Relaxed structures: P-4m2 Si3Ge(210) [diamond structure (310)] on Pnma MgB4(001)

1 cell of Si3Ge(210) on 2 of MgB4(001), with [001] along [100]; the film is strained by +1.2% and −0.5% in the plane and −0.2% along its normal. The learned potential PET-MAD placed the film on the substrate, for up to three pairs of terminations. DFT then relaxed up to 6 Å on each side of the interface, with the rest of the substrate held and the rest of the film rigid, and the same atoms of each slab alone.

The interface (B96Ge13H6Mg24Si39), relaxed in r2SCAN+rVV10:
178
Lattice="0 5.4674 0 -8.7544 0 0 0 0 60.48" pbc="T T F"
Mg -7.672 5.264 7.613
Mg -3.294 5.264 7.613
B -5.475 1.112 7.692
B -1.098 1.112 7.692
B -5.474 2.818 7.904
B -1.097 2.818 7.904
B -8.482 1.961 8.272
B -6.846 1.961 8.271
B -4.105 1.961 8.272
B -2.468 1.961 8.271
B -6.325 3.457 9.223
B -4.624 3.457 9.223
B -1.948 3.457 9.223
B -0.247 3.457 9.223
Mg -5.473 0.227 9.794
Mg -1.095 0.227 9.794
B -7.664 2.44 9.883
B -3.287 2.44 9.883
B -7.663 4.262 9.881
B -3.286 4.262 9.881
B -7.663 1.515 11.335
B -3.286 1.515 11.335
B -7.662 5.162 11.372
B -3.285 5.162 11.372
Mg -5.468 2.982 11.45
Mg -1.091 2.982 11.45
B -6.312 0.724 12.003
B -4.636 0.723 12.003
B -1.935 0.724 12.003
B -0.259 0.723 12.003
B -8.5 4.737 12.935
B -6.82 4.737 12.935
B -4.123 4.737 12.935
B -2.443 4.737 12.935
Mg -7.66 2.49 13.497
Mg -3.283 2.49 13.497
B -5.471 0.286 13.563
B -1.094 0.286 13.563
B -5.471 3.94 13.598
B -1.094 3.94 13.598
B -5.471 1.206 15.041
B -1.094 1.206 15.041
B -5.471 3.02 15.076
B -1.094 3.02 15.076
Mg -7.66 5.224 15.142
Mg -3.283 5.224 15.142
B -8.5 2.004 15.704
B -6.82 2.004 15.704
B -4.123 2.004 15.704
B -2.443 2.004 15.704
B -6.311 3.464 16.631
B -4.632 3.464 16.631
B -1.934 3.464 16.631
B -0.254 3.464 16.631
Mg -5.471 0.244 17.194
Mg -1.094 0.244 17.194
B -7.66 2.448 17.26
B -3.283 2.448 17.26
B -7.66 4.261 17.294
B -3.283 4.261 17.294
B -7.66 1.527 18.738
B -3.283 1.527 18.738
Mg -5.471 2.977 18.838
Mg -1.094 2.977 18.838
B -7.66 5.181 18.772
B -3.283 5.181 18.772
B -6.311 0.73 19.401
B -4.632 0.73 19.401
B -1.934 0.73 19.401
B -0.254 0.73 19.401
B -8.5 4.737 20.328
B -6.82 4.737 20.328
B -4.123 4.737 20.328
B -2.443 4.737 20.328
Mg -7.66 2.49 20.89
Mg -3.283 2.49 20.89
B -5.471 0.286 20.956
B -1.094 0.286 20.956
B -5.471 3.94 20.991
B -1.094 3.94 20.991
B -5.471 1.206 22.434
B -1.094 1.206 22.434
B -5.471 3.02 22.469
B -1.094 3.02 22.469
Mg -7.66 5.224 22.535
Mg -3.283 5.224 22.535
B -8.5 2.004 23.097
B -6.82 2.004 23.097
B -4.123 2.004 23.097
B -2.443 2.004 23.097
B -6.313 3.464 24.013
B -4.63 3.466 24.018
B -1.933 3.461 24.037
B -0.256 3.461 24.02
Mg -5.452 0.232 24.579
Mg -1.099 0.227 24.61
B -7.658 2.453 24.656
B -3.276 2.456 24.666
B -7.666 4.265 24.659
B -3.286 4.272 24.686
B -7.649 1.543 26.144
B -7.658 5.171 26.127
B -3.267 1.561 26.163
Mg -5.443 2.977 26.205
B -3.279 5.201 26.168
Mg -1.006 2.929 26.282
B -6.309 0.714 26.741
B -1.928 0.729 26.82
B -0.232 0.725 26.812
B -4.613 0.753 26.793
B -6.833 4.673 27.636
B -8.466 4.738 27.722
B -4.086 4.796 27.749
B -2.459 4.758 27.775
B -5.548 0.239 28.25
B -1.084 0.235 28.314
B -5.447 3.968 28.323
B -1.072 3.956 28.339
Mg -7.093 2.199 28.546
Mg -3.404 2.587 28.454
Si -0.508 3.046 30.016
Si -5.72 5.004 30.126
Ge -1.26 0.866 30.307
Si -3.138 2.161 31.009
Si -7.328 3.646 31.106
Ge -4.717 0.692 31.933
Si -0.494 4.816 31.953
Si -6.517 2.098 32.736
Si -2.246 3.436 32.772
Ge -8.29 0.759 33.669
Si -3.951 4.772 33.691
Si -1.312 2.135 34.504
Si -5.697 3.433 34.522
Ge -3.041 0.723 35.375
Si -7.444 4.784 35.386
Si -4.781 2.117 36.25
Si -0.43 3.457 36.261
Ge -6.542 0.723 37.101
Si -2.192 4.784 37.113
Si -8.283 2.117 37.977
Si -3.932 3.457 37.988
Ge -1.29 0.723 38.828
Si -5.693 4.784 38.839
Si -3.03 2.117 39.704
Si -7.434 3.457 39.715
Ge -4.792 0.723 40.555
Si -0.441 4.784 40.566
Si -6.532 2.117 41.43
Si -2.181 3.457 41.441
Ge -8.293 0.723 42.281
Si -3.942 4.784 42.293
Si -1.279 2.117 43.157
Si -5.683 3.457 43.168
Ge -3.041 0.723 44.008
Si -7.444 4.784 44.019
Si -4.781 2.117 44.883
Si -0.43 3.457 44.894
Ge -6.542 0.723 45.734
Si -2.192 4.784 45.746
Si -8.294 2.112 46.611
Si -3.931 3.451 46.608
Ge -1.291 0.723 47.473
Si -5.678 4.777 47.468
Si -3.059 2.1 48.319
Si -7.42 3.447 48.346
Ge -4.814 0.715 49.193
Si -0.404 4.786 49.198
Si -2.202 3.503 49.985
Si -6.543 2.102 50.075
Ge -8.183 0.61 50.946
Si -3.912 4.79 50.904
H -1.737 2.646 51.109
H -0.478 1.328 51.782
Si -5.386 3.2 51.799
H -7.489 5.127 51.909
H -3.342 0.177 51.987
H -4.534 2.163 52.442
H -6.265 3.738 52.866

The strained slab of P-4m2 Si3Ge(210) [diamond structure (310)] alone (Ge13H6Si39), relaxed in r2SCAN+rVV10:
58
Lattice="0 5.4674 0 -8.7544 0 0 0 0 38.4" pbc="T T F"
Ge -1.464 0.438 7.689
Si -6.288 5.338 7.913
Si -8.017 1.387 8.086
Si -7.487 3.541 8.922
Si -2.787 1.774 9.166
Ge -4.914 0.8 9.685
Si -0.565 4.794 9.746
Si -6.568 2.241 10.69
Si -2.284 3.487 10.691
Ge -8.345 0.758 11.455
Si -4.042 4.857 11.492
Si -1.333 2.141 12.394
Si -5.753 3.549 12.439
Ge -3.114 0.789 13.239
Si -7.518 4.849 13.251
Si -4.854 2.183 14.115
Si -0.504 3.522 14.126
Ge -6.616 0.789 14.966
Si -2.265 4.849 14.977
Si -8.356 2.183 15.841
Si -4.005 3.522 15.852
Ge -1.363 0.789 16.692
Si -5.767 4.849 16.704
Si -3.103 2.183 17.568
Si -7.507 3.522 17.579
Ge -4.865 0.789 18.419
Si -0.514 4.849 18.43
Si -6.605 2.183 19.294
Si -2.254 3.522 19.305
Ge -8.367 0.789 20.145
Si -4.016 4.849 20.157
Si -1.352 2.183 21.021
Si -5.756 3.522 21.032
Ge -3.114 0.789 21.872
Si -7.518 4.849 21.884
Si -4.854 2.183 22.747
Si -0.504 3.522 22.759
Ge -6.616 0.789 23.599
Si -2.265 4.849 23.61
Si -8.367 2.178 24.476
Si -4.004 3.517 24.473
Ge -1.364 0.788 25.337
Si -5.751 4.843 25.333
Si -3.132 2.165 26.183
Si -7.493 3.513 26.21
Ge -4.887 0.78 27.058
Si -0.477 4.852 27.062
Si -2.275 3.569 27.85
Si -6.617 2.167 27.939
Ge -8.256 0.676 28.81
Si -3.986 4.856 28.768
H -1.81 2.711 28.973
H -0.551 1.394 29.646
Si -5.459 3.266 29.663
H -7.562 5.192 29.773
H -3.415 0.242 29.852
H -4.607 2.228 30.306
H -6.338 3.803 30.73

The interface (B96Ge13H6Mg24Si39), relaxed in r2SCAN+rVV10:
178
Lattice="0 5.4674 0 -8.7544 0 0 0 0 60.48" pbc="T T F"
B -6.269 3.407 7.502
B -4.681 3.407 7.495
B -1.892 3.407 7.502
B -0.304 3.407 7.495
Mg -5.467 0.262 7.783
Mg -1.089 0.262 7.783
B -7.665 2.529 8.032
B -3.288 2.529 8.032
B -7.664 4.269 7.959
B -3.287 4.269 7.959
B -7.665 1.495 9.391
B -3.287 1.495 9.391
B -7.663 5.174 9.452
B -3.286 5.174 9.452
Mg -5.459 2.933 9.636
Mg -1.082 2.933 9.636
B -6.313 0.696 10.082
B -4.636 0.695 10.083
B -1.935 0.696 10.082
B -0.259 0.695 10.083
B -8.498 4.727 11.024
B -6.824 4.728 11.024
B -4.121 4.727 11.024
B -2.446 4.728 11.024
Mg -7.654 2.452 11.572
Mg -3.276 2.452 11.572
B -5.473 0.293 11.658
B -1.096 0.293 11.658
B -5.472 3.953 11.716
B -1.095 3.953 11.716
B -5.471 1.206 13.144
B -1.094 1.206 13.144
B -5.471 3.02 13.178
B -1.094 3.02 13.178
Mg -7.66 5.224 13.245
Mg -3.283 5.224 13.245
B -8.5 2.004 13.807
B -6.82 2.004 13.807
B -4.123 2.004 13.807
B -2.443 2.004 13.807
B -6.311 3.464 14.734
B -4.632 3.464 14.734
B -1.934 3.464 14.734
B -0.254 3.464 14.734
Mg -5.471 0.244 15.296
Mg -1.094 0.244 15.296
B -7.66 2.448 15.363
B -3.283 2.448 15.363
B -7.66 4.261 15.397
B -3.283 4.261 15.397
B -7.66 1.527 16.841
B -3.283 1.527 16.841
Mg -5.471 2.977 16.941
Mg -1.094 2.977 16.941
B -7.66 5.181 16.875
B -3.283 5.181 16.875
B -6.311 0.73 17.503
B -4.632 0.73 17.503
B -1.934 0.73 17.503
B -0.254 0.73 17.503
B -8.5 4.737 18.431
B -6.82 4.737 18.431
B -4.123 4.737 18.431
B -2.443 4.737 18.431
Mg -7.66 2.49 18.993
Mg -3.283 2.49 18.993
B -5.471 0.286 19.059
B -1.094 0.286 19.059
B -5.471 3.94 19.093
B -1.094 3.94 19.093
B -5.471 1.206 20.537
B -1.094 1.206 20.537
B -5.471 3.02 20.571
B -1.094 3.02 20.571
Mg -7.66 5.224 20.638
Mg -3.283 5.224 20.638
B -8.5 2.004 21.2
B -6.82 2.004 21.2
B -4.123 2.004 21.2
B -2.443 2.004 21.2
B -6.311 3.464 22.127
B -4.632 3.464 22.127
B -1.934 3.464 22.127
B -0.254 3.464 22.127
Mg -5.471 0.244 22.689
Mg -1.094 0.244 22.689
B -7.66 2.448 22.756
B -3.283 2.448 22.756
B -7.66 4.261 22.79
B -3.283 4.261 22.79
B -7.662 1.535 24.229
B -3.277 1.54 24.23
Mg -5.458 2.982 24.339
B -7.667 5.181 24.267
B -3.266 5.181 24.274
Mg -1.054 3.003 24.365
B -6.312 0.724 24.886
B -4.625 0.729 24.889
B -1.932 0.745 24.899
B -0.245 0.73 24.898
B -4.119 4.774 25.841
B -8.489 4.768 25.857
B -6.826 4.776 25.853
B -2.449 4.796 25.865
B -5.476 0.3 26.438
B -1.087 0.323 26.446
Mg -7.607 2.522 26.383
Mg -3.273 2.539 26.38
B -5.472 3.963 26.465
B -1.095 3.981 26.547
B -5.476 1.179 27.91
B -1.138 1.199 27.943
B -1.131 2.947 27.937
B -5.477 2.984 27.865
Mg -3.292 5.24 28.183
B -4.14 2.025 28.438
Mg -8.275 5.02 28.432
B -8.485 1.949 28.463
B -6.881 1.871 28.453
B -2.49 2.022 28.522
Si -5.185 3.39 29.867
Si -3.358 1.769 30.395
Ge -7.308 2.42 30.524
Si -0.161 4.1 31.007
Si -4.494 5.291 31.162
Ge -1.883 2.742 32.016
Si -6.326 1.01 32.123
Si -8.108 5.231 32.941
Si -3.627 4.047 32.966
Si -1.055 1.223 33.724
Ge -5.401 2.571 33.736
Si -7.168 3.942 34.657
Si -2.791 5.382 34.682
Si -4.575 1.187 35.51
Ge -0.171 2.594 35.499
Si -1.912 3.988 36.374
Si -6.315 5.328 36.386
Si -8.077 1.187 37.237
Ge -3.673 2.594 37.225
Si -5.413 3.988 38.101
Si -1.063 5.328 38.112
Si -2.824 1.187 38.963
Ge -7.175 2.594 38.952
Si -0.161 3.988 39.828
Si -4.565 5.328 39.839
Si -6.326 1.187 40.69
Ge -1.922 2.594 40.679
Si -3.663 3.988 41.554
Si -8.066 5.328 41.565
Si -1.073 1.187 42.417
Ge -5.424 2.594 42.405
Si -7.164 3.988 43.281
Si -2.814 5.328 43.292
Si -4.575 1.187 44.143
Ge -0.171 2.594 44.132
Si -1.912 3.988 45.007
Si -6.315 5.328 45.018
Si -8.077 1.187 45.87
Ge -3.673 2.594 45.858
Si -5.424 3.983 46.735
Si -1.062 5.322 46.732
Si -2.808 1.181 47.592
Ge -7.176 2.593 47.597
Si -0.189 3.971 48.443
Si -4.55 5.318 48.47
Si -6.289 1.19 49.322
Ge -1.944 2.586 49.317
Si -8.087 5.374 50.109
Si -3.674 3.973 50.199
Si -1.043 1.194 51.028
Ge -5.314 2.481 51.07
H -7.622 4.516 51.233
H -6.363 3.199 51.906
Si -2.516 5.071 51.923
H -4.62 1.53 52.033
H -0.472 2.047 52.111
H -1.665 4.034 52.566
H -3.396 0.141 52.99
